Relaxed structures from a DFT study of these cases:
- a Si dangling bond (backed by three Si) with P in place of the Si near the interface of HfO2 on Si(001)
- a Si dangling bond (backed by three Si) near the interface of HfO2 on Si(001)

They can include metastable forms and reference structures, such as a clean host or a free molecule. Learned potentials proposed many of the starting structures, and made any amorphous part.

A periodic cell (H3Hf39O90PSi103, charge -2), relaxed in r2SCAN:
236
Lattice="10.8885 0 0 0 10.8885 0 -0.3885 -0.5417 31.6355" pbc="T T T"
O 1.305 9.315 0.149
O 1.161 4.116 0.287
Si 7.621 8.363 0.393
Si 0.15 10.46 0.404
Si 5.36 10.717 0.446
Si 2.387 3.05 0.553
P 7.422 3.095 0.575
Si 5.866 4.888 0.739
Si 10.824 5.145 0.666
Si 2.369 8.196 0.701
Si 1.215 1.288 1.685
Si 9.31 9.466 1.695
Si 6.531 1.399 1.842
Si 9.191 3.976 1.882
Si 3.974 4.064 1.932
Si 6.691 6.753 1.895
Si 3.912 9.49 1.889
Si 1.11 6.715 1.983
Si 8.001 -0.006 3.093
Si 10.665 2.581 3.113
Si 2.53 -0.003 3.19
Si 5.264 8.091 3.222
Si 10.607 8.135 3.208
Si 5.194 2.636 3.315
Si 2.583 5.423 3.268
Si 8.033 5.441 3.306
Si 1.158 3.995 4.507
Si 1.138 9.503 4.534
Si 6.648 9.508 4.509
Si 9.341 1.284 4.557
Si 6.609 4.045 4.597
Si 3.899 6.783 4.636
Si 3.85 1.291 4.651
Si 9.368 6.782 4.663
Si 5.276 -0.065 5.919
Si 10.683 -0.052 5.933
Si 2.493 2.679 5.948
Si 7.996 2.668 5.916
Si 10.75 5.382 5.923
Si 2.508 8.148 5.925
Si 7.971 8.159 5.933
Si 5.254 5.404 5.965
Si 1.145 1.315 7.302
Si 6.628 1.307 7.293
Si 3.879 4.038 7.315
Si 9.364 4.034 7.272
Si 1.194 6.753 7.313
Si 6.623 6.789 7.296
Si 3.901 9.48 7.283
Si 9.335 9.487 7.321
Si 2.544 -0.038 8.614
Si 5.259 2.669 8.646
Si 8.011 5.422 8.604
Si 5.245 8.12 8.648
Si 7.979 -0.04 8.675
Si 10.698 2.686 8.652
Si 2.548 5.407 8.688
Si 10.701 8.111 8.655
Si 3.878 1.306 10.007
Si 9.349 1.336 10.021
Si 1.169 4.033 10.039
Si 6.649 4.073 9.962
Si 9.351 6.741 10.027
Si 3.927 6.762 10.045
Si 1.204 9.486 9.987
Si 6.591 9.48 10.027
Si -0.139 -0.022 11.325
Si 8.005 2.744 11.332
Si 7.944 8.077 11.347
Si 5.217 -0.042 11.371
Si 2.539 2.662 11.382
Si 5.304 5.382 11.366
Si 10.722 5.404 11.4
Si 2.555 8.137 11.359
Si 6.569 1.424 12.619
Si 9.351 9.481 12.582
Si 3.941 4.011 12.715
Si 1.251 6.75 12.733
Si 1.189 1.31 12.783
Si 9.364 4.05 12.784
Si 6.626 6.716 12.795
Si 3.877 9.477 12.784
Si 7.986 0.041 13.77
Si 10.69 8.135 13.925
Si -0.124 2.718 14.15
Si 5.264 2.681 14.117
Si 2.659 5.394 14.072
Si 5.222 8.072 14.119
Si 2.537 -0.037 14.175
Si 7.999 5.365 14.186
Si 6.68 9.598 15.126
Si 9.232 1.312 15.275
Si 9.477 6.764 15.388
Si 1.107 9.412 15.403
Si 1.321 4.089 15.506
Si 3.96 1.292 15.561
Si 6.592 4.013 15.584
Si 3.932 6.704 15.62
Si 8.124 8.349 16.387
Si 10.326 10.602 16.519
Si 1.989 7.612 16.616
Si 5.561 -0.02 16.725
Si 7.679 2.284 16.749
Si 0.347 5.87 16.683
Si 2.924 2.966 16.876
Si 5.156 5.195 17.082
O 9.179 9.491 17.191
O 6.637 1.103 17.326
O 7.013 7.653 17.321
O 4.048 4.01 17.595
H 8.383 2.833 17.938
O 10.605 0.423 18
H 2.193 8.06 18.015
O 5.026 9.885 17.965
O -0.02 5.423 18.206
O 2.371 2.342 18.3
O 5.755 5.756 18.518
Hf 5.987 8.005 18.989
Hf 9.232 10.234 19.275
Hf 0.996 1.399 19.43
O 7.714 8.996 19.408
O 1.685 10.304 19.543
O 3.92 7.9 19.579
Hf 3.692 10.006 19.687
O 10.584 2.848 19.778
O 8.09 0.901 19.876
O 4.327 1.076 19.928
Hf 10.128 4.872 19.942
O 8.591 6.168 19.855
O 5.968 3.023 20.033
Hf 3.928 3.183 20.148
O 10.112 8.761 20.305
Hf 6.829 4.976 20.415
O 2.48 4.579 20.473
O 8.505 3.788 20.623
O 5.489 9.756 20.635
O 6.518 7.141 20.723
O 10.491 0.389 20.77
Hf 6.249 0.925 20.76
O 4.817 5.08 21.034
O 2.081 1.983 21.054
Hf 3.352 6.637 21.129
Hf 8.376 7.863 21.16
Hf 9.22 2.027 21.354
O 0.346 5.292 21.538
Hf 0.866 9.601 21.468
O 1.528 7.664 21.576
O 2.96 10.088 21.631
O 7.626 9.913 21.897
O 7.329 1.959 22.173
O 4.034 2.912 22.212
Hf 1.675 3.823 22.266
O 4.432 7.685 22.332
O 9.148 6.378 22.426
O 6.906 4.972 22.477
O 5.256 0.513 22.643
O -0.219 2.838 22.552
Hf 3.209 0.897 22.722
Hf 5.702 9.144 22.75
O 3.044 5.451 22.931
O 10.202 8.761 22.863
Hf 0.174 6.784 22.995
Hf 5.024 4.543 23.2
O 7.413 7.977 23.244
O 1.086 -0.222 23.258
O 9.224 0.786 23.415
O 2.049 2.28 23.674
Hf 8.63 9.768 23.716
Hf 7.843 6.025 24.013
Hf 0.219 1.501 24.083
Hf 6.808 1.505 24.085
O 0.877 5.063 24.062
O 1.661 7.75 24.346
O 5.997 3.259 24.369
O 6.675 10.375 24.43
O 3.329 -0.224 24.484
O 5.737 6.003 24.516
O 9.954 6.677 24.843
O 4.978 8.608 24.765
Hf 2.634 6.007 24.954
O 3.681 4.255 25.101
O 8.56 4.438 25.219
Hf 1.684 9.603 25.26
O 0.265 2.882 25.539
O 5.153 1.363 25.614
O 8.86 9.635 25.711
O 0.75 0.426 25.792
O 7.996 1.528 25.781
Hf 10.535 4.83 25.773
O 7.669 7.063 25.84
Hf 4.803 10.298 25.904
Hf 5.693 7.272 26.1
Hf 4.395 3.01 26.426
O 3.679 6.85 26.497
O 1.434 5.681 26.558
Hf 9.43 7.796 26.571
O 0.364 8.738 26.716
O 3.072 9.532 26.789
Hf 7.822 3.3 26.859
O 5.962 4.192 26.905
O 6.242 9.211 27.061
Hf 8.027 -0.124 27.334
Hf 0.498 1.846 27.361
O 2.525 2.711 27.354
O 9.799 3.403 27.359
O 9.912 6.016 27.515
O 9.843 0.515 27.863
O 4.539 0.34 27.975
O 7.142 1.717 28.061
Hf 2.378 6.694 28.14
O 6.133 6.739 28.118
O 8.927 8.918 28.219
O 1.457 0.245 28.555
O 7.854 4.347 28.741
O 3.708 5.301 28.703
Hf -0.044 9.739 28.696
O 4.755 2.957 28.772
Hf 3.152 9.971 28.828
Hf 5.885 4.893 28.903
Hf 10.115 4.646 29.028
O 1.657 8.488 28.994
O 0.549 2.995 29.094
O 6.952 -0.445 29.207
Hf 2.524 3.634 29.174
O 1.229 5.388 29.188
O 4.357 8.42 29.217
Hf 6.346 8.484 29.196
Hf 5.688 1.193 29.332
O 7.463 7.346 30.491
O 10.225 10.245 30.514
O 4.429 -0.049 30.642
O 2.767 2.433 30.748
O 5.406 4.81 30.823
O 9.781 5.116 30.914
H 2.639 6.979 31.179
O 6.069 9.006 31.578

A periodic cell (H3Hf39O90PSi103, charge -1, net moment 1 μB), relaxed in r2SCAN:
236
Lattice="10.8885 0 0 0 10.8885 0 -0.3885 -0.5417 31.6355" pbc="T T T"
O 1.313 9.319 0.147
O 1.16 4.114 0.291
Si 7.63 8.37 0.387
Si 0.154 10.46 0.394
Si 5.374 10.728 0.441
Si 2.389 3.051 0.544
P 7.435 3.101 0.573
Si 5.873 4.891 0.731
Si 10.823 5.145 0.656
Si 2.378 8.198 0.685
Si 1.219 1.289 1.676
Si 9.318 9.469 1.692
Si 6.543 1.407 1.839
Si 9.192 3.978 1.878
Si 3.978 4.066 1.922
Si 6.696 6.759 1.887
Si 3.921 9.493 1.875
Si 1.117 6.717 1.967
Si 8.006 -0.005 3.092
Si 10.672 2.582 3.108
Si 2.536 -0.004 3.18
Si 5.269 8.096 3.215
Si 10.618 8.137 3.201
Si 5.201 2.643 3.31
Si 2.587 5.425 3.259
Si 8.035 5.445 3.301
Si 9.344 1.288 4.549
Si 1.163 4 4.5
Si 1.145 9.505 4.526
Si 6.651 9.509 4.503
Si 3.853 1.294 4.639
Si 6.613 4.051 4.591
Si 3.902 6.787 4.625
Si 9.373 6.787 4.653
Si 5.28 -0.062 5.916
Si 10.69 -0.051 5.928
Si 2.495 2.682 5.942
Si 7.996 2.674 5.913
Si 10.753 5.385 5.92
Si 2.511 8.152 5.922
Si 7.975 8.162 5.93
Si 5.257 5.407 5.962
Si 1.149 1.319 7.296
Si 6.63 1.312 7.289
Si 3.88 4.041 7.309
Si 9.365 4.038 7.269
Si 1.196 6.757 7.308
Si 6.625 6.792 7.29
Si 3.903 9.484 7.278
Si 9.338 9.49 7.316
Si 2.544 -0.035 8.615
Si 5.262 2.673 8.647
Si 8.011 5.422 8.604
Si 5.248 8.124 8.646
Si 7.98 -0.038 8.674
Si 10.701 2.69 8.65
Si 2.549 5.408 8.687
Si 10.702 8.115 8.655
Si 3.879 1.31 10.006
Si 9.352 1.34 10.017
Si 1.171 4.035 10.037
Si 6.649 4.075 9.963
Si 9.35 6.745 10.024
Si 3.928 6.765 10.041
Si 1.205 9.49 9.985
Si 6.593 9.482 10.024
Si -0.137 -0.018 11.328
Si 8.006 2.745 11.334
Si 5.219 -0.041 11.373
Si 2.538 2.666 11.386
Si 5.303 5.386 11.368
Si 10.719 5.405 11.4
Si 2.556 8.141 11.359
Si 7.942 8.08 11.351
Si 6.572 1.424 12.62
Si 9.351 9.485 12.582
Si 3.938 4.018 12.718
Si 1.245 6.757 12.727
Si 1.189 1.314 12.786
Si 9.361 4.053 12.786
Si 6.623 6.719 12.798
Si 3.877 9.479 12.784
Si 7.985 0.042 13.784
Si 10.688 8.139 13.937
Si 5.267 2.686 14.122
Si 2.653 5.401 14.079
Si 5.219 8.076 14.126
Si 2.539 -0.035 14.181
Si -0.126 2.72 14.155
Si 7.996 5.366 14.192
Si 6.68 9.595 15.134
Si 9.234 1.314 15.284
Si 9.472 6.764 15.396
Si 1.112 9.414 15.413
Si 1.316 4.089 15.508
Si 3.961 1.296 15.561
Si 6.593 4.017 15.592
Si 3.927 6.712 15.626
Si 8.119 8.347 16.407
Si 10.327 10.602 16.536
Si 1.986 7.614 16.634
Si 5.558 -0.019 16.735
Si 0.342 5.867 16.697
Si 7.681 2.287 16.764
Si 2.919 2.964 16.882
Si 5.151 5.2 17.091
O 9.179 9.489 17.193
O 6.638 1.103 17.325
O 6.998 7.653 17.324
O 4.04 4.014 17.582
O 10.599 0.426 18.008
H 8.383 2.834 17.953
H 2.179 8.053 18.036
O 5.016 9.888 17.963
O -0.017 5.42 18.215
O 2.363 2.334 18.294
O 5.746 5.757 18.523
Hf 5.981 8.005 19.01
Hf 9.231 10.235 19.289
Hf 0.996 1.4 19.444
O 7.716 8.993 19.406
O 1.68 10.301 19.542
O 3.915 7.896 19.578
Hf 3.686 10.005 19.695
O 10.58 2.846 19.781
O 8.089 0.902 19.877
O 4.329 1.071 19.929
O 8.586 6.162 19.85
O 5.972 3.021 20.03
Hf 10.123 4.869 19.955
Hf 3.935 3.179 20.174
O 10.114 8.755 20.304
Hf 6.83 4.969 20.427
O 2.481 4.572 20.478
O 8.506 3.785 20.638
O 5.49 9.744 20.628
O 6.518 7.137 20.732
O 10.49 0.386 20.776
Hf 6.25 0.914 20.764
O 4.817 5.073 21.041
O 2.085 1.979 21.061
Hf 3.348 6.631 21.133
Hf 8.38 7.86 21.164
Hf 9.217 2.022 21.366
O 0.349 5.289 21.541
Hf 0.864 9.595 21.472
O 1.527 7.659 21.577
O 2.958 10.083 21.632
O 7.627 9.912 21.891
O 7.322 1.955 22.175
O 4.043 2.9 22.224
Hf 1.671 3.821 22.274
O 4.428 7.681 22.331
O 9.147 6.37 22.421
O 6.906 4.965 22.483
O 5.253 0.497 22.643
O -0.219 2.836 22.555
Hf 3.207 0.887 22.731
Hf 5.702 9.134 22.751
O 3.044 5.446 22.933
O 10.197 8.755 22.857
Hf 0.171 6.781 22.997
Hf 5.025 4.539 23.21
O 7.417 7.976 23.243
O 1.084 -0.23 23.261
O 9.225 0.784 23.407
O 2.048 2.274 23.678
Hf 8.629 9.768 23.716
Hf 7.843 6.023 24.013
Hf 0.218 1.495 24.086
Hf 6.801 1.502 24.087
O 0.875 5.058 24.061
O 1.656 7.746 24.347
O 6.004 3.261 24.384
O 6.678 10.371 24.431
O 3.324 -0.232 24.487
O 5.735 6.004 24.514
O 9.95 6.674 24.84
O 4.977 8.605 24.762
Hf 2.632 6.005 24.952
O 3.68 4.252 25.098
O 8.56 4.436 25.213
Hf 1.681 9.598 25.262
O 0.263 2.877 25.539
O 5.146 1.358 25.603
O 8.868 9.633 25.708
O 0.747 0.419 25.795
O 7.999 1.526 25.774
Hf 10.531 4.824 25.769
O 7.665 7.059 25.841
Hf 4.804 10.294 25.901
Hf 5.689 7.268 26.099
Hf 4.393 3.006 26.421
O 3.674 6.847 26.497
O 1.429 5.674 26.554
Hf 9.425 7.791 26.57
O 0.365 8.729 26.725
Hf 7.814 3.302 26.849
O 3.074 9.523 26.79
O 5.954 4.197 26.903
O 6.245 9.211 27.056
Hf 8.027 -0.121 27.325
O 2.521 2.71 27.35
Hf 0.495 1.843 27.36
O 9.791 3.397 27.356
O 9.909 6.011 27.511
O 9.842 0.51 27.863
O 4.535 0.344 27.966
O 7.134 1.72 28.046
Hf 2.36 6.687 28.132
O 6.129 6.741 28.117
O 8.92 8.913 28.218
O 1.455 0.241 28.555
O 7.848 4.348 28.735
O 3.698 5.306 28.706
Hf -0.044 9.734 28.689
O 4.749 2.962 28.768
Hf 3.152 9.965 28.818
Hf 5.879 4.895 28.894
Hf 10.103 4.64 29.02
O 1.664 8.483 28.997
O 0.544 2.992 29.093
O 6.956 -0.436 29.201
Hf 2.519 3.635 29.165
O 1.217 5.384 29.187
O 4.383 8.448 29.24
Hf 6.366 8.49 29.184
Hf 5.683 1.195 29.317
O 7.475 7.352 30.491
O 10.22 10.241 30.51
O 4.442 -0.025 30.652
O 2.767 2.435 30.743
O 5.408 4.81 30.82
O 9.771 5.113 30.912
H 2.648 6.978 31.167
O 6.088 9.021 31.589

A periodic cell (H3Hf39O90PSi103), relaxed in r2SCAN:
236
Lattice="10.8885 0 0 0 10.8885 0 -0.3885 -0.5417 31.6355" pbc="T T T"
O 1.311 9.319 0.146
O 1.156 4.11 0.292
Si 7.632 8.371 0.38
Si 0.152 10.459 0.386
Si 5.377 10.73 0.433
Si 2.387 3.05 0.532
P 7.437 3.102 0.567
Si 10.821 5.145 0.648
Si 5.872 4.89 0.725
Si 2.38 8.196 0.67
Si 1.219 1.288 1.664
Si 9.319 9.468 1.684
Si 6.546 1.408 1.83
Si 9.189 3.977 1.868
Si 3.977 4.064 1.912
Si 6.697 6.758 1.877
Si 3.922 9.491 1.862
Si 1.119 6.717 1.954
Si 8.007 -0.006 3.081
Si 10.673 2.582 3.096
Si 2.537 -0.006 3.165
Si 2.587 5.425 3.247
Si 5.268 8.095 3.202
Si 10.62 8.136 3.189
Si 5.201 2.642 3.298
Si 8.035 5.445 3.289
Si 9.344 1.289 4.535
Si 1.162 4 4.484
Si 1.146 9.504 4.511
Si 6.65 9.509 4.489
Si 3.853 1.292 4.622
Si 6.612 4.05 4.576
Si 3.901 6.787 4.61
Si 9.374 6.787 4.637
Si 5.279 -0.063 5.904
Si 10.69 -0.052 5.914
Si 2.495 2.681 5.927
Si 7.994 2.674 5.9
Si 5.255 5.405 5.948
Si 10.751 5.384 5.908
Si 2.509 8.152 5.909
Si 7.974 8.162 5.917
Si 1.149 1.319 7.28
Si 6.628 1.312 7.276
Si 3.878 4.039 7.294
Si 9.361 4.039 7.254
Si 1.193 6.757 7.293
Si 6.623 6.79 7.274
Si 3.901 9.484 7.264
Si 9.338 9.489 7.3
Si 2.542 -0.034 8.607
Si 5.26 2.673 8.64
Si 10.701 2.69 8.64
Si 8.006 5.42 8.597
Si 5.246 8.124 8.636
Si 10.7 8.115 8.647
Si 7.979 -0.04 8.665
Si 2.546 5.406 8.677
Si 3.877 1.31 9.998
Si 9.352 1.34 10.005
Si 1.169 4.033 10.028
Si 6.647 4.073 9.957
Si 9.345 6.744 10.013
Si 3.926 6.764 10.029
Si 1.203 9.49 9.975
Si 6.592 9.48 10.013
Si -0.138 -0.018 11.329
Si 8.007 2.743 11.333
Si 5.219 -0.044 11.373
Si 2.536 2.666 11.387
Si 5.299 5.386 11.368
Si 10.713 5.401 11.397
Si 2.554 8.142 11.356
Si 7.938 8.079 11.353
Si 6.575 1.42 12.62
Si 9.348 9.485 12.58
Si 3.931 4.023 12.718
Si 1.234 6.762 12.718
Si 1.187 1.314 12.787
Si 9.356 4.051 12.786
Si 6.618 6.719 12.8
Si 3.875 9.476 12.783
Si 7.983 0.038 13.804
Si 10.684 8.141 13.954
Si 5.267 2.689 14.129
Si 2.642 5.407 14.089
Si 5.215 8.077 14.136
Si 2.538 -0.038 14.188
Si -0.132 2.719 14.162
Si 7.991 5.363 14.202
Si 6.679 9.586 15.149
Si 9.237 1.313 15.298
Si 9.465 6.76 15.409
Si 1.116 9.413 15.427
Si 1.308 4.085 15.512
Si 3.96 1.297 15.562
Si 6.591 4.017 15.605
Si 3.919 6.716 15.634
Si 8.113 8.34 16.433
Si 10.326 10.598 16.559
Si 5.552 -0.02 16.748
Si 0.336 5.86 16.716
Si 1.981 7.613 16.657
Si 7.681 2.288 16.785
Si 2.91 2.958 16.888
Si 5.141 5.2 17.105
O 9.178 9.483 17.199
O 6.637 1.101 17.326
O 6.979 7.649 17.33
O 4.028 4.014 17.568
O 10.589 0.425 18.02
H 8.384 2.833 17.973
O 5.004 9.889 17.963
H 2.168 8.043 18.061
O -0.017 5.413 18.228
O 2.345 2.318 18.282
O 5.73 5.756 18.532
Hf 5.974 8.003 19.035
Hf 9.227 10.235 19.31
O 7.716 8.987 19.406
Hf 0.995 1.401 19.465
O 1.673 10.298 19.544
O 3.909 7.894 19.58
Hf 3.679 10.006 19.707
O 10.574 2.844 19.786
O 8.58 6.155 19.848
O 8.086 0.905 19.882
O 4.333 1.068 19.93
O 5.978 3.019 20.032
Hf 10.117 4.864 19.975
Hf 3.944 3.175 20.21
O 10.114 8.749 20.308
Hf 6.832 4.961 20.446
O 2.485 4.565 20.486
O 5.491 9.732 20.624
O 8.507 3.782 20.661
O 6.518 7.131 20.745
O 10.487 0.383 20.786
Hf 6.25 0.901 20.774
O 2.09 1.977 21.069
O 4.819 5.066 21.057
Hf 3.343 6.625 21.143
Hf 8.383 7.857 21.173
Hf 9.213 2.015 21.385
O 0.352 5.288 21.548
Hf 0.862 9.589 21.481
O 1.527 7.656 21.581
O 2.955 10.078 21.637
O 7.631 9.909 21.886
O 7.313 1.949 22.185
O 4.054 2.888 22.243
Hf 1.668 3.821 22.288
O 4.426 7.679 22.334
O 9.147 6.364 22.418
O 6.907 4.954 22.497
O 5.249 0.479 22.646
O -0.219 2.835 22.561
Hf 3.204 0.876 22.748
Hf 5.704 9.127 22.759
O 3.043 5.444 22.938
O 10.196 8.752 22.858
Hf 0.17 6.78 23.004
Hf 5.025 4.539 23.228
O 7.422 7.976 23.246
O 1.085 -0.23 23.265
O 9.228 0.784 23.403
O 2.047 2.272 23.685
Hf 8.629 9.769 23.72
Hf 7.846 6.022 24.019
Hf 0.217 1.493 24.093
Hf 6.795 1.5 24.099
O 0.875 5.056 24.065
O 1.652 7.745 24.349
O 6 3.261 24.409
O 6.685 10.367 24.433
O 3.319 -0.238 24.497
O 5.738 6.006 24.517
O 9.947 6.673 24.841
O 4.979 8.605 24.763
Hf 2.63 6.007 24.958
O 3.679 4.255 25.099
O 8.561 4.434 25.214
Hf 1.677 9.593 25.271
O 0.264 2.876 25.543
O 5.143 1.349 25.601
O 8.876 9.634 25.71
O 0.743 0.415 25.799
O 8.003 1.526 25.772
Hf 10.531 4.821 25.772
O 7.665 7.059 25.844
Hf 4.801 10.289 25.908
Hf 5.688 7.267 26.102
Hf 4.399 3.007 26.417
O 3.674 6.849 26.499
O 1.428 5.674 26.557
Hf 9.423 7.789 26.573
O 0.366 8.723 26.734
Hf 7.814 3.304 26.848
O 3.072 9.517 26.797
O 5.955 4.203 26.904
O 6.246 9.21 27.057
Hf 8.03 -0.119 27.324
O 2.524 2.712 27.345
Hf 0.497 1.843 27.364
O 9.79 3.397 27.358
O 9.908 6.009 27.511
O 9.841 0.511 27.866
O 4.533 0.343 27.965
O 7.13 1.721 28.039
Hf 2.356 6.689 28.134
O 6.129 6.744 28.117
O 8.916 8.914 28.218
O 1.454 0.241 28.559
O 7.847 4.347 28.737
O 3.698 5.312 28.707
Hf -0.044 9.734 28.686
O 4.748 2.965 28.765
Hf 3.151 9.965 28.822
Hf 5.88 4.898 28.891
Hf 10.104 4.64 29.018
O 1.665 8.485 29.006
O 0.547 2.994 29.093
O 6.956 -0.431 29.202
Hf 2.523 3.638 29.158
O 1.217 5.386 29.19
O 4.391 8.456 29.247
Hf 6.372 8.494 29.177
Hf 5.681 1.198 29.31
O 7.478 7.351 30.488
O 10.213 10.241 30.509
O 4.442 -0.019 30.654
O 2.769 2.436 30.738
O 5.402 4.81 30.818
O 9.765 5.117 30.911
H 2.649 6.976 31.154
O 6.094 9.024 31.594

A periodic cell (H3Hf39O90PSi103, charge +1, net moment 1 μB), relaxed in r2SCAN:
236
Lattice="10.8885 0 0 0 10.8885 0 -0.3885 -0.5417 31.6355" pbc="T T T"
O 1.312 9.324 0.155
O 1.153 4.11 0.304
Si 7.632 8.376 0.385
Si 0.15 10.462 0.387
Si 5.379 10.736 0.437
Si 2.386 3.052 0.534
P 7.441 3.105 0.573
Si 10.817 5.147 0.649
Si 5.873 4.891 0.726
Si 2.381 8.198 0.669
Si 1.216 1.291 1.664
Si 9.319 9.471 1.688
Si 6.545 1.414 1.834
Si 9.186 3.981 1.872
Si 3.976 4.066 1.913
Si 6.696 6.762 1.879
Si 3.921 9.495 1.861
Si 1.117 6.72 1.952
Si 8.005 -0.002 3.083
Si 10.671 2.584 3.096
Si 2.534 -0.003 3.163
Si 2.584 5.428 3.244
Si 5.266 8.098 3.201
Si 10.619 8.14 3.19
Si 5.199 2.647 3.301
Si 8.031 5.449 3.292
Si 9.342 1.292 4.533
Si 1.16 4.003 4.48
Si 1.144 9.508 4.508
Si 6.647 9.512 4.487
Si 3.85 1.294 4.618
Si 6.61 4.054 4.577
Si 3.898 6.79 4.605
Si 9.372 6.791 4.635
Si 5.276 -0.059 5.904
Si 10.688 -0.049 5.916
Si 2.491 2.685 5.925
Si 7.992 2.677 5.902
Si 5.251 5.41 5.949
Si 10.749 5.386 5.908
Si 2.506 8.156 5.909
Si 7.971 8.166 5.918
Si 1.148 1.322 7.275
Si 6.625 1.314 7.272
Si 3.874 4.042 7.288
Si 9.36 4.042 7.251
Si 1.19 6.759 7.288
Si 6.621 6.794 7.271
Si 3.898 9.487 7.259
Si 9.335 9.492 7.297
Si 2.539 -0.031 8.61
Si 5.256 2.677 8.641
Si 10.699 2.694 8.642
Si 8.002 5.423 8.599
Si 5.243 8.128 8.638
Si 10.697 8.118 8.65
Si 7.975 -0.036 8.669
Si 2.542 5.409 8.679
Si 3.873 1.315 9.993
Si 9.35 1.343 10.001
Si 1.167 4.036 10.025
Si 6.641 4.075 9.953
Si 9.342 6.747 10.009
Si 3.922 6.767 10.023
Si 1.198 9.493 9.971
Si 6.588 9.483 10.011
Si 10.746 -0.014 11.334
Si 8.002 2.747 11.337
Si 5.214 -0.041 11.378
Si 2.533 2.669 11.395
Si 5.294 5.391 11.372
Si 10.708 5.404 11.404
Si 2.549 8.145 11.359
Si 7.934 8.083 11.36
Si 6.57 1.422 12.616
Si 9.348 9.485 12.58
Si 3.93 4.026 12.716
Si 1.233 6.761 12.716
Si 1.183 1.315 12.786
Si 9.351 4.054 12.784
Si 6.615 6.721 12.799
Si 3.869 9.479 12.778
Si 7.982 0.041 13.819
Si 10.683 8.143 13.966
Si 5.269 2.693 14.138
Si 2.639 5.409 14.1
Si 5.207 8.079 14.142
Si 2.533 -0.038 14.195
Si -0.14 2.72 14.167
Si 7.984 5.365 14.21
Si 6.663 9.593 15.144
Si 9.232 1.322 15.308
Si 9.456 6.762 15.408
Si 1.112 9.415 15.435
Si 3.955 1.302 15.549
Si 1.295 4.088 15.505
Si 6.587 4.022 15.61
Si 3.914 6.722 15.639
Si 8.098 8.346 16.452
Si 10.318 10.601 16.572
Si 0.329 5.865 16.731
Si 1.98 7.619 16.67
Si 5.543 -0.017 16.762
Si 7.677 2.295 16.802
Si 2.898 2.958 16.892
Si 5.134 5.204 17.116
O 9.166 9.485 17.194
O 6.628 1.107 17.321
O 6.956 7.649 17.324
O 4.015 4.018 17.545
O 10.582 0.419 18.029
H 8.373 2.837 17.993
O 4.99 9.89 17.957
H 2.173 8.047 18.073
O -0.017 5.404 18.233
O 2.329 2.302 18.265
O 5.72 5.754 18.537
Hf 5.97 7.995 19.06
Hf 9.227 10.23 19.327
O 7.721 8.973 19.4
Hf 0.997 1.397 19.482
O 1.67 10.292 19.546
O 3.907 7.888 19.584
Hf 3.674 10.001 19.72
O 10.573 2.837 19.789
O 8.577 6.142 19.846
O 8.086 0.902 19.883
O 4.34 1.06 19.93
O 5.986 3.014 20.033
Hf 10.114 4.856 19.991
Hf 3.957 3.167 20.249
O 10.118 8.74 20.311
O 2.492 4.554 20.496
Hf 6.838 4.948 20.466
O 5.498 9.717 20.616
O 8.513 3.775 20.684
O 10.487 0.375 20.793
Hf 6.252 0.885 20.784
O 6.522 7.12 20.756
O 2.099 1.972 21.076
O 4.824 5.055 21.073
Hf 3.342 6.615 21.154
Hf 8.39 7.85 21.182
Hf 9.212 2.004 21.402
Hf 0.863 9.578 21.49
O 0.357 5.282 21.553
O 1.53 7.647 21.587
O 2.956 10.069 21.642
O 7.64 9.899 21.88
O 7.309 1.936 22.193
O 4.069 2.87 22.264
Hf 1.666 3.816 22.301
O 4.427 7.673 22.338
O 9.15 6.354 22.417
O 6.913 4.942 22.51
O 5.248 0.455 22.648
O -0.216 2.829 22.566
Hf 3.202 0.86 22.767
Hf 5.708 9.115 22.768
O 3.046 5.436 22.946
O 10.198 8.744 22.859
Hf 0.172 6.773 23.012
Hf 5.03 4.532 23.248
O 7.43 7.971 23.249
O 1.089 -0.235 23.268
O 9.233 0.778 23.402
O 2.048 2.266 23.691
Hf 8.633 9.764 23.726
Hf 7.852 6.017 24.028
Hf 0.219 1.485 24.103
Hf 6.795 1.494 24.11
O 0.876 5.048 24.069
O 6.01 3.258 24.429
O 1.651 7.737 24.355
O 6.694 10.36 24.434
O 3.317 -0.25 24.506
O 5.742 6.004 24.522
O 9.947 6.667 24.844
O 4.984 8.601 24.766
Hf 2.631 6 24.967
O 3.684 4.249 25.105
O 8.564 4.429 25.217
Hf 1.676 9.582 25.284
O 5.14 1.34 25.597
O 0.266 2.869 25.55
O 8.887 9.629 25.712
O 0.743 0.406 25.805
O 8.009 1.521 25.774
Hf 10.533 4.813 25.778
O 7.667 7.055 25.849
Hf 4.801 10.282 25.916
Hf 5.69 7.262 26.109
Hf 4.402 2.999 26.423
O 3.674 6.845 26.504
O 1.428 5.666 26.561
Hf 9.424 7.782 26.581
O 0.371 8.711 26.747
O 3.074 9.508 26.805
Hf 7.813 3.303 26.85
O 5.953 4.203 26.91
O 6.25 9.207 27.059
Hf 8.033 -0.121 27.325
O 2.525 2.708 27.349
Hf 0.498 1.838 27.372
O 9.789 3.391 27.363
O 9.909 6.002 27.514
O 9.843 0.505 27.872
O 4.531 0.341 27.965
O 7.126 1.718 28.034
Hf 2.351 6.686 28.137
O 6.131 6.742 28.122
O 8.915 8.908 28.223
O 1.455 0.236 28.565
O 7.845 4.343 28.74
O 3.696 5.313 28.713
Hf -0.043 9.729 28.691
O 4.747 2.964 28.769
Hf 3.152 9.96 28.827
Hf 5.88 4.897 28.893
Hf 10.102 4.634 29.021
O 1.669 8.481 29.018
O 0.548 2.991 29.098
O 6.959 -0.431 29.204
Hf 2.524 3.637 29.159
O 1.214 5.383 29.196
Hf 6.381 8.494 29.176
Hf 5.68 1.195 29.308
O 4.403 8.464 29.262
O 7.481 7.354 30.497
O 10.207 10.24 30.513
O 4.445 -0.011 30.662
O 2.769 2.439 30.744
O 5.4 4.811 30.823
O 9.759 5.114 30.915
H 2.652 6.977 31.156
O 6.1 9.032 31.61
